Relaxed structures from a DFT study of the etch step *AlF + *F → AlF2(g) (the Al is an adatom, and takes F from the terrace) on Al(111) with 0.9 F per nm² on its terrace

They can include metastable forms and reference structures, such as a clean host or a free molecule. Learned potentials proposed many of the starting structures, and made any amorphous part.

A slab (Al65F2), relaxed in r2SCAN+rVV10 with the first 32 atoms held:
67
Lattice="11.281 0 0 -5.6405 9.7696 0 0 0 22.5" pbc="T T F"
Al 0 1.628 6
Al 2.82 1.628 6
Al 5.641 1.628 6
Al 8.461 1.628 6
Al -1.41 4.071 6
Al 1.41 4.071 6
Al 4.23 4.071 6
Al 7.051 4.071 6
Al -2.82 6.513 6
Al 0 6.513 6
Al 2.82 6.513 6
Al 5.641 6.513 6
Al -4.23 8.956 6
Al -1.41 8.956 6
Al 1.41 8.956 6
Al 4.23 8.956 6
Al 1.41 0.814 8.303
Al 4.23 0.814 8.303
Al 7.051 0.814 8.303
Al 9.871 0.814 8.303
Al 0 3.257 8.303
Al 2.82 3.257 8.303
Al 5.64 3.257 8.303
Al 8.461 3.257 8.303
Al -1.41 5.699 8.303
Al 1.41 5.699 8.303
Al 4.23 5.699 8.303
Al 7.051 5.699 8.303
Al -2.82 8.141 8.303
Al 0 8.141 8.303
Al 2.82 8.141 8.303
Al 5.641 8.141 8.303
Al -1.389 2.427 10.548
Al 8.451 0.002 10.57
Al 1.44 2.434 10.593
Al 4.241 2.44 10.602
Al 7.053 2.451 10.571
Al -2.825 4.893 10.64
Al 0.031 4.88 10.564
Al 5.661 4.888 10.602
Al -1.416 7.324 10.58
Al 1.403 7.326 10.589
Al 4.197 7.339 10.55
Al 7.059 7.308 10.594
Al -5.63 9.759 10.581
Al -2.814 9.756 10.6
Al -0.002 9.768 10.585
Al 2.836 4.891 10.68
Al -1.318 4.007 12.797
Al 5.483 6.608 12.799
Al 0.03 1.585 12.887
Al 2.842 1.579 12.926
Al 5.664 1.618 12.912
Al 8.47 1.653 12.875
Al 1.405 4.019 12.943
Al 4.344 4.028 12.921
Al -0.045 6.508 12.899
Al -4.235 8.915 12.902
Al -1.419 8.935 12.92
Al 1.378 8.989 12.887
Al 4.19 9.02 12.872
Al 7.097 4.044 12.973
Al -2.804 6.513 12.978
Al 2.744 6.624 12.951
F 7.662 5.354 14.231
Al 2.906 4.903 14.931
F 2.947 4.813 16.579

A slab (Al65F2), relaxed in r2SCAN+rVV10 with the first 32 atoms held:
67
Lattice="11.281 0 0 -5.6405 9.7696 0 0 0 22.5" pbc="T T F"
Al 0 1.628 6
Al 2.82 1.628 6
Al 5.641 1.628 6
Al 8.461 1.628 6
Al -1.41 4.071 6
Al 1.41 4.071 6
Al 4.23 4.071 6
Al 7.051 4.071 6
Al -2.82 6.513 6
Al 0 6.513 6
Al 2.82 6.513 6
Al 5.641 6.513 6
Al -4.23 8.956 6
Al -1.41 8.956 6
Al 1.41 8.956 6
Al 4.23 8.956 6
Al 1.41 0.814 8.303
Al 4.23 0.814 8.303
Al 7.051 0.814 8.303
Al 9.871 0.814 8.303
Al 0 3.257 8.303
Al 2.82 3.257 8.303
Al 5.64 3.257 8.303
Al 8.461 3.257 8.303
Al -1.41 5.699 8.303
Al 1.41 5.699 8.303
Al 4.23 5.699 8.303
Al 7.051 5.699 8.303
Al -2.82 8.141 8.303
Al 0 8.141 8.303
Al 2.82 8.141 8.303
Al 5.641 8.141 8.303
Al 2.829 0.013 10.573
Al 5.623 0.008 10.597
Al 1.413 2.433 10.641
Al 7.038 2.432 10.584
Al 9.847 2.414 10.555
Al 4.209 2.467 10.616
Al -2.813 4.88 10.569
Al -0.002 4.87 10.565
Al 2.811 4.862 10.621
Al 5.667 4.902 10.562
Al -4.206 7.339 10.559
Al -1.41 7.329 10.579
Al 1.39 7.321 10.585
Al 2.806 9.733 10.605
Al 5.618 9.728 10.57
Al 4.221 7.3 10.679
Al -0.115 1.528 12.81
Al 8.414 1.581 12.9
Al 5.603 1.688 12.911
Al -1.399 4.02 12.875
Al 7.143 4.057 12.882
Al 4.406 4.262 12.881
Al -2.744 6.521 12.881
Al -0.048 6.492 12.902
Al 2.636 6.457 12.899
Al 5.872 6.552 12.871
Al -4.179 9.013 12.88
Al -1.416 8.988 12.915
Al 1.335 8.973 12.907
Al 2.82 1.629 12.97
Al 1.331 4.035 12.959
Al 4.192 8.867 13.02
F 2.219 2.921 14.209
Al 4.266 6.803 14.871
F 4.286 6.667 16.517

A slab (Al65F2), relaxed in r2SCAN+rVV10 with the first 32 atoms held:
67
Lattice="11.281 0 0 -5.6405 9.7696 0 0 0 22.5" pbc="T T F"
Al 0 1.628 6
Al 2.82 1.628 6
Al 5.641 1.628 6
Al 8.461 1.628 6
Al -1.41 4.071 6
Al 1.41 4.071 6
Al 4.23 4.071 6
Al 7.051 4.071 6
Al -2.82 6.513 6
Al 0 6.513 6
Al 2.82 6.513 6
Al 5.641 6.513 6
Al -4.23 8.956 6
Al -1.41 8.956 6
Al 1.41 8.956 6
Al 4.23 8.956 6
Al 1.41 0.814 8.303
Al 4.23 0.814 8.303
Al 7.051 0.814 8.303
Al 9.871 0.814 8.303
Al 0 3.257 8.303
Al 2.82 3.257 8.303
Al 5.64 3.257 8.303
Al 8.461 3.257 8.303
Al -1.41 5.699 8.303
Al 1.41 5.699 8.303
Al 4.23 5.699 8.303
Al 7.051 5.699 8.303
Al -2.82 8.141 8.303
Al 0 8.141 8.303
Al 2.82 8.141 8.303
Al 5.641 8.141 8.303
Al 4.249 2.419 10.541
Al -2.804 9.752 10.55
Al -0.005 0.011 10.567
Al 8.464 0.006 10.596
Al -1.409 2.453 10.589
Al 1.395 2.45 10.633
Al 7.046 2.464 10.605
Al 0.003 4.872 10.589
Al 2.817 4.885 10.599
Al 8.413 4.908 10.557
Al -4.224 7.34 10.564
Al -1.392 7.322 10.582
Al 1.434 7.307 10.615
Al 4.227 7.326 10.605
Al 0.026 9.746 10.584
Al 5.624 4.896 10.669
Al 2.906 1.518 12.8
Al -1.597 4.168 12.792
Al 5.689 1.551 12.894
Al 8.453 1.668 12.909
Al 4.119 3.899 12.866
Al 0.039 6.472 12.911
Al -2.805 6.592 12.879
Al 5.7 6.688 12.873
Al -1.346 8.91 12.896
Al 1.464 8.907 12.921
Al -4.206 9.021 12.881
Al 4.232 9.014 12.905
Al -0.011 1.622 12.954
Al 1.385 4.059 12.969
Al 6.932 4.121 13.027
Al 2.895 6.449 13.021
F 0.598 2.874 14.229
Al 5.114 5.176 14.873
F 5.018 5.217 16.521

A molecule (AlF2, net moment 1 μB), relaxed in r2SCAN+rVV10:
3
AlF2
Al 0.32 0.164 -0.429
F 0.787 0.446 1.122
F -1.107 -0.609 -0.693

A slab (Al65F2), relaxed in r2SCAN+rVV10 with the first 32 atoms held:
67
Lattice="11.281 0 0 -5.6405 9.7696 0 0 0 22.5" pbc="T T F"
Al 0 1.628 6
Al 2.82 1.628 6
Al 5.641 1.628 6
Al 8.461 1.628 6
Al -1.41 4.071 6
Al 1.41 4.071 6
Al 4.23 4.071 6
Al 7.051 4.071 6
Al -2.82 6.513 6
Al 0 6.513 6
Al 2.82 6.513 6
Al 5.641 6.513 6
Al -4.23 8.956 6
Al -1.41 8.956 6
Al 1.41 8.956 6
Al 4.23 8.956 6
Al 1.41 0.814 8.303
Al 4.23 0.814 8.303
Al 7.051 0.814 8.303
Al 9.871 0.814 8.303
Al 0 3.257 8.303
Al 2.82 3.257 8.303
Al 5.64 3.257 8.303
Al 8.461 3.257 8.303
Al -1.41 5.699 8.303
Al 1.41 5.699 8.303
Al 4.23 5.699 8.303
Al 7.051 5.699 8.303
Al -2.82 8.141 8.303
Al 0 8.141 8.303
Al 2.82 8.141 8.303
Al 5.641 8.141 8.303
Al 0.007 0.002 10.578
Al 2.814 0.002 10.578
Al 4.233 2.44 10.574
Al 7.051 2.439 10.571
Al 9.868 2.438 10.573
Al 1.411 2.462 10.586
Al -2.817 4.891 10.574
Al 0.024 4.887 10.623
Al 2.796 4.89 10.629
Al 5.637 4.891 10.575
Al -4.229 7.331 10.579
Al -1.419 7.327 10.582
Al 1.412 7.321 10.647
Al 4.237 7.326 10.586
Al 0.001 9.763 10.579
Al 2.819 9.763 10.58
Al -0.013 1.622 12.877
Al 2.835 1.626 12.877
Al 5.646 1.624 12.882
Al 8.453 1.62 12.883
Al -1.428 4.06 12.873
Al 4.251 4.066 12.876
Al 7.053 4.066 12.879
Al -2.849 6.517 12.891
Al 5.671 6.518 12.887
Al -0.088 6.554 12.918
Al 2.904 6.558 12.944
Al -4.231 8.966 12.892
Al -1.431 8.98 12.895
Al 1.406 8.967 12.923
Al 4.249 8.978 12.897
Al 1.411 3.99 13.097
F 1.409 4.287 14.982
Al 1.389 6.08 15.038
F 1.305 6.526 16.62
